Relaxed crystal structures

LaTa(PO4)2(SO4) (Cc), relaxed in HSE06:
{"group": "Cc", "cell": {"a": 15.949, "b": 9.054, "c": 9.257, "beta": 126.33}, "sites": [["La", "4a", -0.0045, 0.2485, 0.0019], ["Ta", "4a", 0.2216, 0.2606, 0.7767], ["P", "4a", 0.1432, 0.4764, 0.4293], ["P", "4a", 0.4703, 0.3475, 0.0867], ["S", "4a", 0.2429, 0.0685, 0.1213], ["O", "4a", 0.0659, 0.438, 0.935], ["O", "4a", 0.0706, 0.2328, 0.6295], ["O", "4a", 0.0993, 0.362, 0.2857], ["O", "4a", 0.1683, 0.1537, 0.126], ["O", "4a", 0.2149, 0.4132, 0.9147], ["O", "4a", 0.2184, 0.3957, 0.6162], ["O", "4a", 0.2241, 0.0928, 0.6269], ["O", "4a", 0.23, 0.0942, 0.9498], ["O", "4a", 0.348, 0.1017, 0.2734], ["O", "4a", 0.3729, 0.2575, 0.9321], ["O", "4a", 0.4642, 0.4996, 0.5195], ["O", "4a", 0.471, 0.3432, 0.2482]]}

LaTa2Sb(PO4)4(SO4)2 (P1), relaxed in HSE06:
{"group": "P1", "cell": {"a": 8.923, "b": 9.086, "c": 8.972, "alpha": 90.2, "beta": 118.78, "gamma": 59.91}, "sites": [["Sb", "1a", 0.7511, 1.0049, -0.0032], ["La", "1a", 0.7516, 0.5076, 0.5058], ["Ta", "1a", 0.2889, 0.6713, 0.7778], ["Ta", "1a", 0.3115, 0.1676, 0.2797], ["P", "1a", 0.8132, 0.8631, 0.4168], ["P", "1a", 0.2728, 0.3551, 0.9346], ["P", "1a", 0.2545, 0.8625, 0.0849], ["P", "1a", 0.4795, 0.342, 0.6038], ["S", "1a", 0.8062, 0.3501, 0.1251], ["S", "1a", 0.4384, 0.8799, 0.6257], ["O", "1a", 0.4699, 0.1986, 0.9635], ["O", "1a", 0.8143, 0.6986, 0.404], ["O", "1a", 0.3365, 0.4967, 0.6471], ["O", "1a", 0.2651, 0.0282, 0.1184], ["O", "1a", 0.8364, 0.9411, 0.2907], ["O", "1a", 0.0771, 0.3879, 0.7782], ["O", "1a", 0.8365, 0.1802, 0.1047], ["O", "1a", 0.632, 0.7342, 0.6522], ["O", "1a", 0.2755, 0.5252, 0.9198], ["O", "1a", 0.607, 0.0106, 0.4042], ["O", "1a", -0.0028, 0.8187, 0.614], ["O", "1a", 0.2795, 0.3249, 0.1101], ["O", "1a", 0.3219, 0.8047, 0.6273], ["O", "1a", 0.9912, 0.3398, 0.1565], ["O", "1a", 0.6239, 0.5, 0.9586], ["O", "1a", 0.3039, 0.0103, 0.4413], ["O", "1a", 0.7892, 0.3796, 0.2761], ["O", "1a", 0.4625, 0.9709, 0.7569], ["O", "1a", 0.3006, 0.8161, 0.9351], ["O", "1a", 0.3348, 0.3068, 0.4448], ["O", "1a", 0.5858, 0.3956, 0.5521], ["O", "1a", 0.0403, 0.9099, 0.0097], ["O", "1a", 0.4222, 0.7086, 0.2544], ["O", "1a", 0.6341, 0.1724, 0.761]]}

La2Ta2(PO4)4(SO4)(SeO4) (P1), relaxed in HSE06:
{"group": "P1", "cell": {"a": 9.176, "b": 9.15, "c": 9.089, "alpha": 90.54, "beta": 120.24, "gamma": 60.72}, "sites": [["La", "1a", 0.7604, 0.9913, 0.0063], ["La", "1a", 0.7541, 0.4856, 0.5106], ["Ta", "1a", 0.2866, 0.6729, 0.7716], ["Ta", "1a", 0.3246, 0.1641, 0.2788], ["P", "1a", 0.8071, 0.8558, 0.4321], ["P", "1a", 0.2647, 0.3536, 0.9285], ["P", "1a", 0.2724, 0.8516, 0.0923], ["P", "1a", 0.4596, 0.3585, 0.5874], ["Se", "1a", 0.8146, 0.3678, 0.1322], ["S", "1a", 0.4512, 0.8615, 0.6262], ["O", "1a", 0.4379, 0.1964, 0.9406], ["O", "1a", 0.8045, 0.7, 0.4678], ["O", "1a", 0.318, 0.5198, 0.6215], ["O", "1a", 0.3067, 0.0038, 0.1374], ["O", "1a", 0.8151, 0.8879, 0.2764], ["O", "1a", 0.0584, 0.3951, 0.7886], ["O", "1a", 0.8042, 0.2014, 0.1629], ["O", "1a", 0.6073, 0.6989, 0.6352], ["O", "1a", 0.274, 0.5195, 0.9024], ["O", "1a", 0.6171, 0.0238, 0.4125], ["O", "1a", -0.0004, 0.8325, 0.6064], ["O", "1a", 0.2958, 0.3226, 0.1165], ["O", "1a", 0.3062, 0.8329, 0.6313], ["O", "1a", 1.0095, 0.3079, 0.1211], ["O", "1a", 0.609, 0.5216, 0.9387], ["O", "1a", 0.3288, 0.0016, 0.4534], ["O", "1a", 0.8473, 0.446, 0.2966], ["O", "1a", 0.5384, 0.9197, 0.7766], ["O", "1a", 0.2892, 0.8171, 0.9294], ["O", "1a", 0.3219, 0.3075, 0.4378], ["O", "1a", 0.5488, 0.4106, 0.5162], ["O", "1a", 0.0623, 0.9124, 0.036], ["O", "1a", 0.4396, 0.6862, 0.2474], ["O", "1a", 0.6175, 0.2057, 0.7566]]}

La2TaNb(PO4)4(SO4)2 (P1), relaxed in HSE06:
{"group": "P1", "cell": {"a": 9.061, "b": 9.171, "c": 9.064, "alpha": 90.53, "beta": 119.87, "gamma": 60.35}, "sites": [["La", "1a", 0.7587, 0.9895, 0.0037], ["La", "1a", 0.7554, 0.4899, 0.5055], ["Nb", "1a", 0.2916, 0.6682, 0.7783], ["Ta", "1a", 0.3152, 0.1674, 0.2793], ["P", "1a", 0.8092, 0.8578, 0.4308], ["P", "1a", 0.2631, 0.3578, 0.9326], ["P", "1a", 0.2699, 0.8546, 0.0894], ["P", "1a", 0.4648, 0.3546, 0.5898], ["S", "1a", 0.8113, 0.3636, 0.1252], ["S", "1a", 0.4469, 0.8657, 0.6238], ["O", "1a", 0.4337, 0.1992, 0.939], ["O", "1a", 0.8092, 0.6965, 0.4391], ["O", "1a", 0.3274, 0.5114, 0.6345], ["O", "1a", 0.2918, 0.0128, 0.1308], ["O", "1a", 0.8249, 0.9119, 0.2873], ["O", "1a", 0.0506, 0.4111, 0.7888], ["O", "1a", 0.8081, 0.2082, 0.1298], ["O", "1a", 0.6141, 0.7126, 0.6305], ["O", "1a", 0.2834, 0.5184, 0.9161], ["O", "1a", 0.613, 0.0158, 0.4163], ["O", "1a", 0.0021, 0.8222, 0.6178], ["O", "1a", 0.2934, 0.322, 0.1191], ["O", "1a", 0.3109, 0.8213, 0.628], ["O", "1a", 0.9978, 0.3211, 0.1321], ["O", "1a", 0.6283, 0.5087, 0.9551], ["O", "1a", 0.3152, 0.0104, 0.4514], ["O", "1a", 0.826, 0.4196, 0.2789], ["O", "1a", 0.5235, 0.9267, 0.7747], ["O", "1a", 0.3021, 0.8135, 0.9338], ["O", "1a", 0.3182, 0.3137, 0.436], ["O", "1a", 0.5534, 0.4124, 0.5211], ["O", "1a", 0.0567, 0.9083, 0.0226], ["O", "1a", 0.4359, 0.6948, 0.2508], ["O", "1a", 0.6231, 0.1943, 0.7509]]}

La2Ta2(TeO4)(PO4)4(SO4) (P1), relaxed in HSE06:
{"group": "P1", "cell": {"a": 9.358, "b": 9.134, "c": 9.08, "alpha": 90.58, "beta": 120.63, "gamma": 60.6}, "sites": [["La", "1a", 0.7636, 0.9777, 0.0129], ["La", "1a", 0.7513, 0.4855, 0.5326], ["Ta", "1a", 0.2724, 0.6768, 0.7666], ["Ta", "1a", 0.3261, 0.1611, 0.2797], ["P", "1a", 0.8008, 0.8473, 0.4317], ["P", "1a", 0.2682, 0.3487, 0.9315], ["P", "1a", 0.2694, 0.8472, 0.0962], ["P", "1a", 0.4592, 0.3553, 0.5951], ["Te", "1a", 0.8204, 0.3551, 0.1517], ["S", "1a", 0.4444, 0.8636, 0.6337], ["O", "1a", 0.4557, 0.2, 0.9599], ["O", "1a", 0.809, 0.6967, 0.5037], ["O", "1a", 0.3131, 0.5151, 0.6246], ["O", "1a", 0.2973, 0.0039, 0.1363], ["O", "1a", 0.7973, 0.8547, 0.2654], ["O", "1a", 0.0781, 0.3654, 0.7932], ["O", "1a", 0.8339, 0.1573, 0.1934], ["O", "1a", 0.6132, 0.6966, 0.6646], ["O", "1a", 0.2501, 0.528, 0.8911], ["O", "1a", 0.6132, 0.0228, 0.4028], ["O", "1a", -0.0094, 0.84, 0.5876], ["O", "1a", 0.2915, 0.3251, 0.1172], ["O", "1a", 0.2996, 0.8328, 0.6294], ["O", "1a", 1.0178, 0.3115, 0.1281], ["O", "1a", 0.5847, 0.528, 0.9439], ["O", "1a", 0.3339, -0.008, 0.4548], ["O", "1a", 0.8697, 0.4252, 0.345], ["O", "1a", 0.5105, 0.9373, 0.7766], ["O", "1a", 0.2657, 0.8238, 0.9218], ["O", "1a", 0.3328, 0.2949, 0.4489], ["O", "1a", 0.5382, 0.416, 0.5201], ["O", "1a", 0.0712, 0.8975, 0.0556], ["O", "1a", 0.4505, 0.68, 0.2486], ["O", "1a", 0.6235, 0.2045, 0.7694]]}

La2Ta2(TeO4)(PO4)4(SO4) (P1), relaxed in HSEsol:
{"group": "P1", "cell": {"a": 9.309, "b": 9.054, "c": 9.03, "alpha": 90.51, "beta": 120.65, "gamma": 60.6}, "sites": [["La", "1a", 0.7664, 0.976, 0.0153], ["La", "1a", 0.7546, 0.4816, 0.5328], ["Ta", "1a", 0.2721, 0.6789, 0.7656], ["Ta", "1a", 0.3257, 0.1622, 0.28], ["P", "1a", 0.8004, 0.8475, 0.4323], ["P", "1a", 0.2697, 0.3484, 0.9322], ["P", "1a", 0.2712, 0.8472, 0.0972], ["P", "1a", 0.4597, 0.3559, 0.5957], ["Te", "1a", 0.8201, 0.3562, 0.1507], ["S", "1a", 0.4457, 0.8628, 0.6322], ["O", "1a", 0.4592, 0.1983, 0.9629], ["O", "1a", 0.81, 0.6965, 0.5084], ["O", "1a", 0.3124, 0.5178, 0.623], ["O", "1a", 0.2995, 0.0043, 0.1366], ["O", "1a", 0.7958, 0.8527, 0.2648], ["O", "1a", 0.0805, 0.3629, 0.7932], ["O", "1a", 0.8344, 0.1573, 0.1953], ["O", "1a", 0.6107, 0.6928, 0.6611], ["O", "1a", 0.2501, 0.5288, 0.8897], ["O", "1a", 0.6129, 0.0246, 0.4028], ["O", "1a", -0.0102, 0.8426, 0.5858], ["O", "1a", 0.2907, 0.3278, 0.1171], ["O", "1a", 0.2987, 0.8369, 0.6303], ["O", "1a", 1.0174, 0.3118, 0.1262], ["O", "1a", 0.5838, 0.5297, 0.9421], ["O", "1a", 0.3341, -0.0082, 0.4522], ["O", "1a", 0.8698, 0.4291, 0.3431], ["O", "1a", 0.5173, 0.9356, 0.7751], ["O", "1a", 0.2646, 0.8257, 0.9212], ["O", "1a", 0.3328, 0.2943, 0.4509], ["O", "1a", 0.5385, 0.4151, 0.5186], ["O", "1a", 0.0733, 0.8978, 0.0589], ["O", "1a", 0.4539, 0.6781, 0.2491], ["O", "1a", 0.6248, 0.206, 0.7725]]}

La2TaNb(PO4)4(SO4)2 (P1), relaxed in HSEsol:
{"group": "P1", "cell": {"a": 8.989, "b": 9.123, "c": 9.007, "alpha": 90.43, "beta": 119.86, "gamma": 60.46}, "sites": [["La", "1a", 0.759, 0.9887, 0.0041], ["La", "1a", 0.7569, 0.4887, 0.5052], ["Nb", "1a", 0.2944, 0.667, 0.7793], ["Ta", "1a", 0.316, 0.1665, 0.2801], ["P", "1a", 0.8096, 0.8579, 0.4319], ["P", "1a", 0.2643, 0.3578, 0.9331], ["P", "1a", 0.2713, 0.8545, 0.0899], ["P", "1a", 0.4645, 0.3546, 0.59], ["S", "1a", 0.8101, 0.364, 0.123], ["S", "1a", 0.4473, 0.8651, 0.6221], ["O", "1a", 0.432, 0.1984, 0.9359], ["O", "1a", 0.8079, 0.6967, 0.4362], ["O", "1a", 0.3258, 0.5115, 0.6337], ["O", "1a", 0.2949, 0.012, 0.1312], ["O", "1a", 0.824, 0.9158, 0.2882], ["O", "1a", 0.0488, 0.4155, 0.7892], ["O", "1a", 0.8044, 0.2096, 0.1284], ["O", "1a", 0.6145, 0.7123, 0.6279], ["O", "1a", 0.2891, 0.5162, 0.9196], ["O", "1a", 0.6142, 0.0146, 0.4201], ["O", "1a", 0.0035, 0.8202, 0.6199], ["O", "1a", 0.2968, 0.3201, 0.1208], ["O", "1a", 0.3119, 0.82, 0.6282], ["O", "1a", 0.9984, 0.3191, 0.1308], ["O", "1a", 0.6279, 0.5087, 0.9509], ["O", "1a", 0.313, 0.0101, 0.4486], ["O", "1a", 0.823, 0.4231, 0.2753], ["O", "1a", 0.5246, 0.927, 0.7726], ["O", "1a", 0.3058, 0.812, 0.9355], ["O", "1a", 0.3178, 0.3125, 0.437], ["O", "1a", 0.5527, 0.413, 0.5201], ["O", "1a", 0.0558, 0.9107, 0.0211], ["O", "1a", 0.4356, 0.6947, 0.2524], ["O", "1a", 0.6244, 0.1948, 0.7527]]}

LaScTa2(PO4)4(SO4)2 (P1), relaxed in HSE06:
{"group": "P1", "cell": {"a": 8.88, "b": 9.016, "c": 8.898, "alpha": 90.61, "beta": 119.37, "gamma": 59.95}, "sites": [["Sc", "1a", 0.743, 1.0155, -0.0081], ["La", "1a", 0.7594, 0.4913, 0.4981], ["Ta", "1a", 0.2855, 0.6809, 0.7738], ["Ta", "1a", 0.308, 0.1762, 0.2746], ["P", "1a", 0.8105, 0.8575, 0.3902], ["P", "1a", 0.2714, 0.3541, 0.9238], ["P", "1a", 0.2345, 0.8562, 0.0907], ["P", "1a", 0.4885, 0.3393, 0.6042], ["S", "1a", 0.8009, 0.3553, 0.1208], ["S", "1a", 0.4891, 0.8634, 0.6617], ["O", "1a", 0.4849, 0.1986, 0.9853], ["O", "1a", 0.8086, 0.6937, 0.3974], ["O", "1a", 0.3521, 0.504, 0.6479], ["O", "1a", 0.2394, 0.0246, 0.1357], ["O", "1a", 0.8418, 0.9031, 0.2514], ["O", "1a", 0.095, 0.368, 0.7553], ["O", "1a", 0.8198, 0.2055, 0.054], ["O", "1a", 0.6486, 0.7111, 0.6512], ["O", "1a", 0.2592, 0.5332, 0.9016], ["O", "1a", 0.6014, 0.0209, 0.3655], ["O", "1a", -0.0052, 0.8293, 0.5824], ["O", "1a", 0.244, 0.3354, 0.0827], ["O", "1a", 0.3401, 0.8239, 0.6539], ["O", "1a", 0.9925, 0.3502, 0.1787], ["O", "1a", 0.6169, 0.5292, 0.9745], ["O", "1a", 0.3591, 0.0228, 0.5003], ["O", "1a", 0.7863, 0.3455, 0.2751], ["O", "1a", 0.5808, 0.8986, 0.8321], ["O", "1a", 0.2591, 0.8349, 0.9263], ["O", "1a", 0.3339, 0.3342, 0.419], ["O", "1a", 0.6313, 0.3691, 0.5869], ["O", "1a", 0.0294, 0.8846, 0.0308], ["O", "1a", 0.4183, 0.6943, 0.2525], ["O", "1a", 0.5994, 0.1647, 0.7391]]}

LaLuTa2(PO4)4(SO4)2 (P1), relaxed in HSE06:
{"group": "P1", "cell": {"a": 8.967, "b": 9.166, "c": 8.986, "alpha": 90.5, "beta": 120.07, "gamma": 60.85}, "sites": [["Lu", "1a", 0.743, 1.015, -0.0047], ["La", "1a", 0.7506, 0.4959, 0.4987], ["Ta", "1a", 0.2936, 0.6701, 0.7758], ["Ta", "1a", 0.3188, 0.1655, 0.2771], ["P", "1a", 0.8095, 0.8576, 0.4076], ["P", "1a", 0.2661, 0.3543, 0.9272], ["P", "1a", 0.2482, 0.8547, 0.0892], ["P", "1a", 0.469, 0.3515, 0.5906], ["S", "1a", 0.811, 0.3611, 0.1224], ["S", "1a", 0.4761, 0.8611, 0.6465], ["O", "1a", 0.4424, 0.195, 0.942], ["O", "1a", 0.7997, 0.7011, 0.413], ["O", "1a", 0.3321, 0.5134, 0.6296], ["O", "1a", 0.2729, 0.0123, 0.1328], ["O", "1a", 0.8265, 0.909, 0.2623], ["O", "1a", 0.0566, 0.4002, 0.7783], ["O", "1a", 0.8041, 0.2073, 0.1159], ["O", "1a", 0.6324, 0.7086, 0.6419], ["O", "1a", 0.282, 0.5165, 0.9092], ["O", "1a", 0.6142, 0.0171, 0.3949], ["O", "1a", 0.0033, 0.8212, 0.5971], ["O", "1a", 0.2884, 0.3218, 0.1116], ["O", "1a", 0.3347, 0.8219, 0.6525], ["O", "1a", 0.9959, 0.325, 0.1302], ["O", "1a", 0.625, 0.5124, 0.9564], ["O", "1a", 0.3426, 0.01, 0.4781], ["O", "1a", 0.8273, 0.4057, 0.282], ["O", "1a", 0.5704, 0.9081, 0.8068], ["O", "1a", 0.2809, 0.8164, 0.9326], ["O", "1a", 0.3195, 0.315, 0.4306], ["O", "1a", 0.5748, 0.3961, 0.5316], ["O", "1a", 0.0341, 0.9062, 0.0235], ["O", "1a", 0.4161, 0.6964, 0.2521], ["O", "1a", 0.6164, 0.1922, 0.7515]]}

LaYTa2(PO4)4(SO4)2 (P1), relaxed in HSE06:
{"group": "P1", "cell": {"a": 8.991, "b": 9.162, "c": 9.014, "alpha": 90.48, "beta": 120.05, "gamma": 60.74}, "sites": [["Y", "1a", 0.7456, 1.0114, -0.0022], ["La", "1a", 0.7529, 0.4933, 0.5004], ["Ta", "1a", 0.294, 0.6701, 0.777], ["Ta", "1a", 0.3185, 0.1663, 0.2782], ["P", "1a", 0.8098, 0.8577, 0.4134], ["P", "1a", 0.2654, 0.3553, 0.9287], ["P", "1a", 0.2532, 0.8544, 0.0903], ["P", "1a", 0.4679, 0.3527, 0.5906], ["S", "1a", 0.8109, 0.3633, 0.1227], ["S", "1a", 0.4706, 0.8617, 0.6422], ["O", "1a", 0.4392, 0.1952, 0.9409], ["O", "1a", 0.8017, 0.7003, 0.42], ["O", "1a", 0.3313, 0.5141, 0.6303], ["O", "1a", 0.2775, 0.012, 0.1341], ["O", "1a", 0.8258, 0.9094, 0.2679], ["O", "1a", 0.0543, 0.4044, 0.7813], ["O", "1a", 0.8029, 0.21, 0.1187], ["O", "1a", 0.6256, 0.7084, 0.6371], ["O", "1a", 0.284, 0.5162, 0.9113], ["O", "1a", 0.6143, 0.0174, 0.4001], ["O", "1a", 0.0032, 0.8219, 0.6018], ["O", "1a", 0.2902, 0.322, 0.1137], ["O", "1a", 0.329, 0.824, 0.6488], ["O", "1a", 0.9959, 0.3246, 0.1295], ["O", "1a", 0.6252, 0.5139, 0.9557], ["O", "1a", 0.3372, 0.0112, 0.4741], ["O", "1a", 0.8277, 0.4111, 0.2808], ["O", "1a", 0.5657, 0.9085, 0.8016], ["O", "1a", 0.2837, 0.8172, 0.933], ["O", "1a", 0.3186, 0.3159, 0.4315], ["O", "1a", 0.5715, 0.3986, 0.5302], ["O", "1a", 0.0397, 0.9061, 0.0261], ["O", "1a", 0.4216, 0.6947, 0.2518], ["O", "1a", 0.6166, 0.193, 0.7515]]}
